Relaxed surfaces of LaNO4 (P-62c)

Miller indices refer to the conventional cell with roughly a = 6.9 Å, c = 10.8 Å. A slab's termination, or an adsorbate's site, needn't be the most stable one. Unless it was free, the lattice is the bulk crystal's, which may come from another functional.

A (10-10) slab (12 La, 12 N and 48 O atoms), relaxed in r2SCAN:
72
Lattice="6.9541 0 0 0 11.1127 0 0 0 26.252" pbc="T T F"
O 2.788 8.334 7.65
O 4.361 1.692 7.664
O 4.361 3.864 7.664
N 4.053 8.334 7.83
O 4.647 7.245 7.912
O 4.647 9.424 7.912
La 2.325 0.041 8.231
N 4.68 2.778 8.195
La 2.325 5.515 8.231
O 0.252 0.268 8.297
O 0.252 5.288 8.297
O 2.018 2.778 8.897
O 5.327 2.778 9.272
O 1.116 7.258 9.877
O 1.116 9.411 9.877
N 1.381 2.778 9.975
La 5.868 5.567 10.042
La 5.868 11.102 10.042
O 3.473 0.007 10.126
O 3.473 5.549 10.126
N 1.417 8.334 10.428
O 1.064 1.703 10.518
O 1.064 3.854 10.518
O 5.35 8.334 10.675
O 2.013 8.334 11.526
N 4.783 8.334 11.792
O 5.028 1.698 12.019
N 4.4 2.778 12.047
O 5.028 3.859 12.019
O 3.155 2.778 12.11
O 0.031 5.851 12.106
O 0.031 10.818 12.106
La 2.328 5.558 12.186
La 2.328 11.111 12.186
O 4.495 7.255 12.349
O 4.495 9.414 12.349
O 1.018 1.699 13.903
O 1.018 3.857 13.903
La 5.805 0.002 14.066
O 3.508 0.295 14.146
O 3.508 5.262 14.146
La 5.805 5.555 14.066
O 6.632 8.334 14.142
O 1.551 7.254 14.233
N 0.923 8.334 14.205
O 1.551 9.415 14.233
N 1.306 2.778 14.46
O 5.49 2.778 14.726
O 1.873 2.778 15.577
O 4.541 7.259 15.734
O 4.541 9.41 15.734
N 4.894 2.778 15.824
O 6.95 5.564 16.126
O 6.95 11.105 16.126
La 2.391 0.011 16.21
La 2.391 5.546 16.21
N 4.858 8.334 16.277
O 4.593 1.702 16.375
O 4.593 3.855 16.375
O 1.85 8.334 16.98
O 5.495 8.334 17.355
La 5.802 5.597 18.021
O 3.729 5.824 17.955
O 3.729 10.845 17.955
La 5.802 11.072 18.021
N 1.203 8.334 18.057
O 1.17 1.689 18.34
O 1.17 3.867 18.34
N 0.575 2.778 18.422
O 6.266 2.778 18.602
O 0.884 7.248 18.588
O 0.884 9.421 18.588

A (20-23) slab (30 La, 30 N and 120 O atoms), relaxed in r2SCAN with the first 71 atoms held:
180
Lattice="6.9541 0 0 3.4771 28.6426 0 0 0 28.3769" pbc="T T F"
O 3.477 0.513 12.034
La 5.812 0.513 12.034
O 5.355 18.472 11.963
O 1.878 11.195 12.105
O 3.477 7.125 12.235
O 4.489 9.739 12.185
O 3.11 3.902 12.268
N 4.359 3.911 12.258
La 5.787 7.347 12.435
N 4.807 10.918 12.446
O 4.433 16.604 12.55
O 8.92 18.072 12.455
O 4.433 23.81 12.493
O 8.464 26.591 12.495
O 3.477 13.969 12.625
La 5.787 14.21 12.801
N 4.742 17.786 12.807
O 1.012 2.032 12.857
O 4.987 4.752 12.935
O 3.477 21.045 13.202
La 5.812 21.045 13.202
O 1.509 8.695 13.47
O 4.489 11.415 13.547
N 4.742 24.303 13.598
La 5.787 27.88 13.603
O 3.477 28.12 13.78
O 8.464 15.498 13.91
O 4.433 18.279 13.911
O 8.92 24.018 13.949
O 4.433 25.486 13.855
N 1.33 2.529 13.958
La 2.31 6.1 13.97
O 6.588 9.545 14.136
N 7.836 9.536 14.147
O 1.012 3.708 14.219
O 6.954 6.322 14.169
O 5.355 2.251 14.299
La 2.335 12.934 14.371
O 6.954 12.934 14.371
O 5.355 23.617 14.442
O 7.966 22.161 14.522
O 6.588 16.324 14.605
N 7.836 16.333 14.595
O 6.954 19.547 14.572
O 1.966 1.851 14.792
O 4.433 7.59 14.83
O 1.509 10.37 14.832
La 9.264 19.769 14.771
N 8.285 23.34 14.783
O 4.433 0.383 14.886
O 6.954 26.391 14.961
N 4.742 1.565 15.143
La 9.264 26.632 15.138
O 4.489 14.454 15.194
O 8.464 17.174 15.271
O 3.477 4.824 15.539
La 5.812 4.824 15.539
O 4.987 21.117 15.806
N 4.742 8.083 15.935
La 5.787 11.659 15.94
O 7.966 23.836 15.884
O 3.477 11.9 16.117
O 4.433 2.058 16.248
O 4.433 9.265 16.192
O 4.987 27.92 16.246
O 1.966 7.797 16.286
N 4.807 14.95 16.295
La 5.787 18.521 16.306
O 3.477 18.744 16.506
O 3.11 21.966 16.473
N 4.359 21.958 16.483
O 9.588 27.157 7.281
O 5.969 5.376 7.731
O 5.715 0.573 7.801
N 9.241 28.029 8.119
O 5.878 7.465 8.28
O 6.22 14.568 8.341
O 5.8 12.444 8.511
O 7.012 24.743 8.497
N 5.784 6.269 8.593
O 7.601 23.381 8.625
La 9.323 24.951 8.722
La 5.725 3.004 8.964
N 5.696 13.604 8.959
O 3.701 2.539 9.058
O 4.935 19.313 9.217
O 8.939 27.636 9.295
O 5.501 28.053 9.303
O 3.718 9.373 9.442
La 5.719 9.897 9.381
O 1.792 6.296 9.608
O 4.582 26.117 9.626
O 5.502 5.913 9.777
O 3.584 16.349 9.832
La 5.631 16.721 9.794
O 3.52 23.413 9.813
N 4.4 20.193 9.903
O 1.071 4.296 10.029
O 5.059 13.827 10.013
O 3.166 20.283 10.005
N 4.857 27.283 10.018
O 8.155 11.229 10.056
La 5.822 23.641 10.233
O 6.891 1.587 10.261
N 1.273 5.481 10.38
O 7.968 18.152 10.514
O 5.136 21.03 10.528
La 2.271 1.819 10.552
La 2.294 8.602 10.935
O 6.867 8.674 10.866
N 8.312 11.815 11.14
O 8.41 24.955 11.089
O 4.464 27.639 11.163
O 7.954 13.01 11.278
O 6.87 15.627 11.341
La 2.274 15.499 11.361
O 0.931 5.841 11.546
O 4.991 3.09 11.56
O 5.459 11.587 11.617
N 8.276 18.708 11.572
La 9.302 22.27 11.632
O 7.959 19.904 11.79
O 7.033 22.524 11.813
O 6.563 25.792 11.837
N 7.81 25.791 11.813
O 1.885 14.577 16.577
O 4.447 16.11 16.571
O 3.498 25.323 16.59
O 6.548 0.098 16.836
O 5.356 7.398 16.774
La 5.823 25.384 16.802
N 0.85 0.095 16.942
O 1.004 5.961 16.926
O 6.923 3.322 16.976
La 2.323 3.591 17.137
O 5.485 14.289 17.106
N 1.321 7.152 17.164
O 7.902 19.928 17.166
O 4.997 22.783 17.16
O 6.861 10.215 17.367
La 2.263 10.367 17.394
O 7.932 12.804 17.46
N 8.32 13.999 17.566
O 7.986 26.91 17.625
O 1.412 0.875 17.716
O 6.863 17.13 17.823
La 2.287 17.285 17.831
O 1.014 7.696 18.226
O 5.334 5.045 18.271
N 8.198 20.331 18.343
La 9.294 24.114 18.255
La 5.641 2.177 18.484
O 6.969 24.197 18.455
O 3.284 5.701 18.588
O 8.189 14.611 18.634
O 3.673 2.791 18.688
O 5.105 12.048 18.725
O 7.948 21.501 18.657
N 4.496 5.812 18.826
N 8.42 27.249 18.777
O 3.582 9.569 18.92
O 5.493 19.726 18.889
La 5.626 9.158 18.966
O 8.717 19.534 19.14
O 4.821 25.933 19.094
O 8.359 28.443 19.122
O 3.71 16.468 19.296
La 5.718 15.954 19.355
O 8.895 26.397 19.533
O 4.914 6.693 19.612
O 3.636 23 19.615
N 5.751 12.265 19.775
La 5.713 22.85 19.785
N 5.81 19.465 20.084
O 5.857 13.419 20.232
N 5.28 26.153 20.265
O 6.281 11.296 20.381
O 5.949 18.287 20.472
O 5.985 20.404 20.886
O 5.554 25.13 20.919

A (10-10) slab (18 La, 18 N and 72 O atoms), relaxed in r2SCAN with the first 44 atoms held:
108
Lattice="6.9541 0 0 0 11.1127 0 0 0 32.2745" pbc="T T F"
La 2.31 0 12.137
La 2.31 5.556 12.137
O 4.433 7.255 12.41
O 4.433 9.414 12.41
O 0.956 1.699 13.842
O 0.956 3.858 13.842
La 5.787 0 14.115
O 3.477 0.298 14.13
O 3.477 5.258 14.13
La 5.787 5.556 14.115
O 1.509 7.255 14.162
N 0.882 8.334 14.167
O 6.588 8.334 14.181
O 1.509 9.414 14.162
N 1.265 2.778 14.389
O 5.443 2.778 14.842
O 1.878 2.778 15.477
O 4.489 7.255 15.818
O 4.489 9.414 15.818
N 4.807 2.778 15.916
O 0 0 16.137
La 2.335 0 16.137
O 0 5.556 16.137
La 2.335 5.556 16.137
N 4.807 8.334 16.359
O 4.489 1.699 16.457
O 4.489 3.858 16.457
O 1.878 8.334 16.798
O 5.443 8.334 17.433
N 1.265 8.334 17.886
O 1.509 1.699 18.112
N 0.882 2.778 18.107
O 6.588 2.778 18.094
O 1.509 3.858 18.112
O 3.477 5.855 18.145
O 3.477 10.814 18.145
La 5.787 0 18.159
La 5.787 5.556 18.159
O 0.956 7.255 18.432
O 0.956 9.414 18.432
O 4.433 1.699 19.865
O 4.433 3.858 19.865
La 2.31 0 20.138
La 2.31 5.556 20.138
O 2.778 8.334 7.63
O 4.336 1.692 7.65
O 4.336 3.864 7.65
N 4.041 8.334 7.825
O 4.633 7.246 7.915
O 4.633 9.423 7.915
La 2.301 0.039 8.202
N 4.651 2.778 8.185
La 2.301 5.518 8.202
O 0.235 0.273 8.294
O 0.235 5.283 8.294
O 1.994 2.778 8.891
O 5.291 2.778 9.266
O 1.079 7.258 9.853
O 1.079 9.411 9.853
N 1.356 2.778 9.967
O 3.454 0.001 10.1
O 3.454 5.555 10.1
La 5.85 5.567 10.052
La 5.85 11.102 10.052
N 1.39 8.334 10.401
O 1.036 1.703 10.51
O 1.036 3.853 10.51
O 5.293 8.334 10.735
O 2.004 8.334 11.486
N 4.724 8.334 11.85
O 5.003 1.697 12.033
N 4.376 2.778 12.048
O 5.003 3.859 12.033
O 3.128 2.778 12.084
O -0.001 5.859 12.107
O -0.001 10.81 12.107
O -0.001 0.302 20.168
O -0.001 5.254 20.168
O 5.003 7.254 20.242
O 3.128 8.334 20.19
N 4.376 8.334 20.227
O 5.003 9.415 20.242
N 4.724 2.778 20.424
O 2.004 2.778 20.788
O 5.293 2.778 21.539
O 1.036 7.26 21.764
O 1.036 9.409 21.764
N 1.39 2.778 21.874
La 5.85 0.011 22.222
La 5.85 5.545 22.222
O 3.454 5.558 22.175
O 3.454 11.111 22.175
N 1.356 8.334 22.308
O 1.079 1.701 22.421
O 1.079 3.855 22.421
O 5.291 8.334 23.009
O 1.994 8.334 23.384
O 0.235 5.83 23.98
O 0.235 10.839 23.98
La 2.301 5.595 24.072
N 4.651 8.334 24.09
La 2.301 11.074 24.072
O 4.633 1.689 24.359
N 4.041 2.778 24.449
O 4.633 3.867 24.359
O 2.778 2.778 24.645
O 4.336 7.249 24.624
O 4.336 9.42 24.624
